Relaxed crystal structures

SrHgSi (P63/mmc), relaxed in r2SCAN:
{"group": "P6_3/mmc", "cell": {"a": 4.493, "c": 8.991}, "sites": [["Sr", "2a", 0, 0, 0], ["Hg", "2c", "1/3", "2/3", 0.25], ["Si", "2d", "1/3", "2/3", 0.75]]}

BaHgSi (P63/mmc), relaxed in r2SCAN:
{"group": "P6_3/mmc", "cell": {"a": 4.578, "c": 9.708}, "sites": [["Ba", "2a", 0, 0, 0], ["Hg", "2c", "1/3", "2/3", 0.25], ["Si", "2d", "1/3", "2/3", 0.75]]}

SrHgSi (Imma), relaxed in r2SCAN:
{"group": "Imma", "cell": {"a": 4.874, "b": 3.942, "c": 16.083}, "sites": [["Sr", "4e", 0, 0.25, 0.6127], ["Hg", "4e", 0, 0.25, 0.2059], ["Si", "4e", 0, 0.25, 0.0414]]}

SrZnSi (P63/mmc), relaxed in PBEsol:
{"group": "P6_3/mmc", "cell": {"a": 4.234, "c": 8.933}, "sites": [["Sr", "2a", 0, 0, 0], ["Zn", "2c", "1/3", "2/3", 0.25], ["Si", "2d", "1/3", "2/3", 0.75]]}
